Relaxed structures from a DFT study of NH3 adsorbed on Ru(0001) precovered with 5.9 O per nm²

They can include metastable forms and reference structures, such as a clean host or a free molecule. Learned potentials proposed many of the starting structures, and made any amorphous part.

A slab (H3NO6Ru64), relaxed in rev-vdW-DF2 with the first 32 atoms held:
74
Lattice="10.8425 0 0 -5.4212 9.3898 0 0 0 22.5" pbc="T T F"
Ru 0 1.565 6
Ru 2.711 1.565 6
Ru 5.421 1.565 6
Ru 8.132 1.565 6
Ru -1.355 3.912 6
Ru 1.355 3.912 6
Ru 4.066 3.912 6
Ru 6.777 3.912 6
Ru -2.711 6.26 6
Ru 0 6.26 6
Ru 2.711 6.26 6
Ru 5.421 6.26 6
Ru -4.066 8.607 6
Ru -1.355 8.607 6
Ru 1.355 8.607 6
Ru 4.066 8.607 6
Ru 1.355 0.783 8.138
Ru 4.066 0.783 8.138
Ru 6.777 0.783 8.138
Ru 9.487 0.783 8.138
Ru 0 3.13 8.138
Ru 2.711 3.13 8.138
Ru 5.421 3.13 8.138
Ru 8.132 3.13 8.138
Ru -1.355 5.477 8.138
Ru 1.355 5.477 8.138
Ru 4.066 5.477 8.138
Ru 6.777 5.477 8.138
Ru -2.711 7.825 8.138
Ru 0 7.825 8.138
Ru 2.711 7.825 8.138
Ru 5.421 7.825 8.138
Ru 2.712 6.254 10.248
Ru 2.716 1.545 10.282
Ru 8.136 1.545 10.257
Ru -0.003 1.557 10.251
Ru 5.433 1.551 10.25
Ru -1.345 3.932 10.3
Ru 1.345 3.936 10.285
Ru 4.08 3.93 10.276
Ru 6.762 3.926 10.29
Ru -2.699 6.248 10.251
Ru 0.003 6.241 10.255
Ru 5.427 6.239 10.286
Ru -4.053 8.623 10.278
Ru -1.37 8.619 10.291
Ru 1.369 8.628 10.308
Ru 4.054 8.633 10.29
Ru 2.704 3.15 12.337
Ru 5.411 7.85 12.298
Ru 1.435 0.741 12.379
Ru 3.994 0.729 12.379
Ru 0.02 3.177 12.358
Ru 5.402 3.219 12.374
Ru 8.137 3.172 12.366
Ru -1.335 5.427 12.445
Ru 6.696 5.429 12.388
Ru 1.309 5.456 12.422
Ru 4.158 5.452 12.376
Ru -2.743 7.916 12.384
Ru 0.003 7.868 12.371
Ru 2.741 7.87 12.375
Ru 6.79 0.732 12.457
Ru 9.46 0.743 12.456
O 0.113 1.595 13.589
O 5.308 1.615 13.58
O -2.809 6.298 13.561
O 2.801 6.255 13.577
O 8.126 1.665 13.654
O -0.008 6.364 13.662
N 2.702 3.147 14.524
H 1.86 2.675 14.873
H 3.529 2.651 14.877
H 2.712 4.107 14.888

A slab (H3NO6Ru64), relaxed in rev-vdW-DF2 with the first 32 atoms held:
74
Lattice="10.8425 0 0 -5.4212 9.3898 0 0 0 22.5" pbc="T T F"
Ru 0 1.565 6
Ru 2.711 1.565 6
Ru 5.421 1.565 6
Ru 8.132 1.565 6
Ru -1.355 3.912 6
Ru 1.355 3.912 6
Ru 4.066 3.912 6
Ru 6.777 3.912 6
Ru -2.711 6.26 6
Ru 0 6.26 6
Ru 2.711 6.26 6
Ru 5.421 6.26 6
Ru -4.066 8.607 6
Ru -1.355 8.607 6
Ru 1.355 8.607 6
Ru 4.066 8.607 6
Ru 1.355 0.783 8.138
Ru 4.066 0.783 8.138
Ru 6.777 0.783 8.138
Ru 9.487 0.783 8.138
Ru 0 3.13 8.138
Ru 2.711 3.13 8.138
Ru 5.421 3.13 8.138
Ru 8.132 3.13 8.138
Ru -1.355 5.477 8.138
Ru 1.355 5.477 8.138
Ru 4.066 5.477 8.138
Ru 6.777 5.477 8.138
Ru -2.711 7.825 8.138
Ru 0 7.825 8.138
Ru 2.711 7.825 8.138
Ru 5.421 7.825 8.138
Ru -0.001 1.555 10.246
Ru 5.435 1.553 10.243
Ru 5.423 6.25 10.25
Ru 0.01 6.25 10.249
Ru 2.714 1.548 10.285
Ru 8.135 1.539 10.261
Ru -1.349 3.923 10.29
Ru 1.346 3.937 10.291
Ru 4.073 3.938 10.291
Ru 6.772 3.927 10.289
Ru -2.707 6.236 10.287
Ru 2.715 6.246 10.252
Ru -4.076 8.622 10.271
Ru -1.345 8.62 10.269
Ru 1.347 8.63 10.313
Ru 4.073 8.629 10.313
Ru 5.394 3.156 12.348
Ru -2.71 7.889 12.303
Ru 1.424 0.734 12.377
Ru 4.006 0.736 12.371
Ru 2.71 3.149 12.351
Ru 0.026 3.161 12.352
Ru 8.132 3.219 12.392
Ru -1.429 5.428 12.395
Ru 1.35 5.45 12.412
Ru 6.858 5.426 12.398
Ru 4.075 5.453 12.411
Ru -0.027 7.866 12.368
Ru 2.709 7.864 12.383
Ru 5.447 7.865 12.367
Ru 6.779 0.732 12.461
Ru 9.487 0.733 12.458
O 0.117 1.599 13.604
O 5.31 1.599 13.607
O 8.136 1.666 13.629
O -0.1 6.285 13.585
O 2.714 6.304 13.638
O 5.531 6.282 13.585
N 2.712 3.126 14.537
H 1.876 2.639 14.882
H 3.545 2.633 14.88
H 2.716 4.081 14.913

A slab (H3NO6Ru64), relaxed in rev-vdW-DF2 with the first 32 atoms held:
74
Lattice="10.8425 0 0 -5.4212 9.3898 0 0 0 22.5" pbc="T T F"
Ru 0 1.565 6
Ru 2.711 1.565 6
Ru 5.421 1.565 6
Ru 8.132 1.565 6
Ru -1.355 3.912 6
Ru 1.355 3.912 6
Ru 4.066 3.912 6
Ru 6.777 3.912 6
Ru -2.711 6.26 6
Ru 0 6.26 6
Ru 2.711 6.26 6
Ru 5.421 6.26 6
Ru -4.066 8.607 6
Ru -1.355 8.607 6
Ru 1.355 8.607 6
Ru 4.066 8.607 6
Ru 1.355 0.783 8.138
Ru 4.066 0.783 8.138
Ru 6.777 0.783 8.138
Ru 9.487 0.783 8.138
Ru 0 3.13 8.138
Ru 2.711 3.13 8.138
Ru 5.421 3.13 8.138
Ru 8.132 3.13 8.138
Ru -1.355 5.477 8.138
Ru 1.355 5.477 8.138
Ru 4.066 5.477 8.138
Ru 6.777 5.477 8.138
Ru -2.711 7.825 8.138
Ru 0 7.825 8.138
Ru 2.711 7.825 8.138
Ru 5.421 7.825 8.138
Ru 0.002 1.551 10.248
Ru -2.704 6.256 10.237
Ru 2.724 6.265 10.248
Ru 2.706 1.543 10.277
Ru 8.13 1.546 10.268
Ru 5.439 1.555 10.259
Ru -1.345 3.926 10.294
Ru 1.347 3.918 10.278
Ru 4.083 3.927 10.277
Ru 6.765 3.931 10.281
Ru -0.007 6.244 10.295
Ru 5.427 6.239 10.287
Ru -4.045 8.613 10.288
Ru -1.377 8.609 10.281
Ru 1.371 8.618 10.267
Ru 4.039 8.623 10.319
Ru 2.714 3.129 12.332
Ru 5.401 7.837 12.312
Ru 1.436 0.719 12.38
Ru 3.983 0.749 12.369
Ru 8.129 3.129 12.354
Ru 0.01 3.216 12.375
Ru 5.409 3.218 12.37
Ru -1.272 5.429 12.391
Ru 1.285 5.426 12.375
Ru 4.161 5.44 12.38
Ru 6.712 5.427 12.388
Ru -0.001 7.828 12.353
Ru -2.699 7.905 12.388
Ru 6.807 0.764 12.496
Ru 9.493 0.764 12.451
Ru 2.729 7.829 12.451
O -2.702 6.255 13.529
O 0.135 1.612 13.583
O 5.279 1.647 13.584
O 2.737 6.119 13.584
O 8.187 1.673 13.687
O 1.289 8.505 13.687
N 2.703 3.134 14.521
H 1.867 2.654 14.874
H 3.537 2.651 14.875
H 2.705 4.099 14.874

A slab (H3NO6Ru64), relaxed in rev-vdW-DF2 with the first 32 atoms held:
74
Lattice="10.8425 0 0 -5.4212 9.3898 0 0 0 22.5" pbc="T T F"
Ru 0 1.565 6
Ru 2.711 1.565 6
Ru 5.421 1.565 6
Ru 8.132 1.565 6
Ru -1.355 3.912 6
Ru 1.355 3.912 6
Ru 4.066 3.912 6
Ru 6.777 3.912 6
Ru -2.711 6.26 6
Ru 0 6.26 6
Ru 2.711 6.26 6
Ru 5.421 6.26 6
Ru -4.066 8.607 6
Ru -1.355 8.607 6
Ru 1.355 8.607 6
Ru 4.066 8.607 6
Ru 1.355 0.783 8.138
Ru 4.066 0.783 8.138
Ru 6.777 0.783 8.138
Ru 9.487 0.783 8.138
Ru 0 3.13 8.138
Ru 2.711 3.13 8.138
Ru 5.421 3.13 8.138
Ru 8.132 3.13 8.138
Ru -1.355 5.477 8.138
Ru 1.355 5.477 8.138
Ru 4.066 5.477 8.138
Ru 6.777 5.477 8.138
Ru -2.711 7.825 8.138
Ru 0 7.825 8.138
Ru 2.711 7.825 8.138
Ru 5.421 7.825 8.138
Ru 0 1.554 10.248
Ru 5.434 1.554 10.246
Ru 0.002 6.249 10.249
Ru 5.43 6.248 10.247
Ru 2.715 1.547 10.287
Ru 8.136 1.55 10.259
Ru -1.348 3.932 10.305
Ru 1.347 3.934 10.274
Ru 4.074 3.933 10.273
Ru 6.768 3.933 10.305
Ru -2.707 6.234 10.26
Ru 2.715 6.237 10.28
Ru -4.07 8.62 10.289
Ru -1.35 8.616 10.288
Ru 1.347 8.636 10.289
Ru 4.071 8.635 10.288
Ru 2.708 7.855 12.303
Ru 1.427 0.726 12.385
Ru 4.003 0.726 12.38
Ru 9.497 0.742 12.447
Ru 0.018 3.163 12.352
Ru 2.712 3.175 12.361
Ru 5.403 3.164 12.353
Ru 8.131 3.183 12.377
Ru 1.429 5.454 12.377
Ru 4.002 5.459 12.374
Ru -2.711 7.91 12.392
Ru 0.038 7.864 12.362
Ru 5.381 7.858 12.36
Ru 6.772 0.74 12.451
Ru -1.36 5.426 12.451
Ru 6.786 5.425 12.451
O 0.124 1.596 13.608
O 5.305 1.599 13.608
O 8.137 1.648 13.627
O 0.103 6.285 13.589
O 5.329 6.285 13.594
O -2.706 6.367 13.63
N 2.716 3.039 14.551
H 1.881 2.532 14.867
H 3.552 2.531 14.865
H 2.717 3.968 14.983
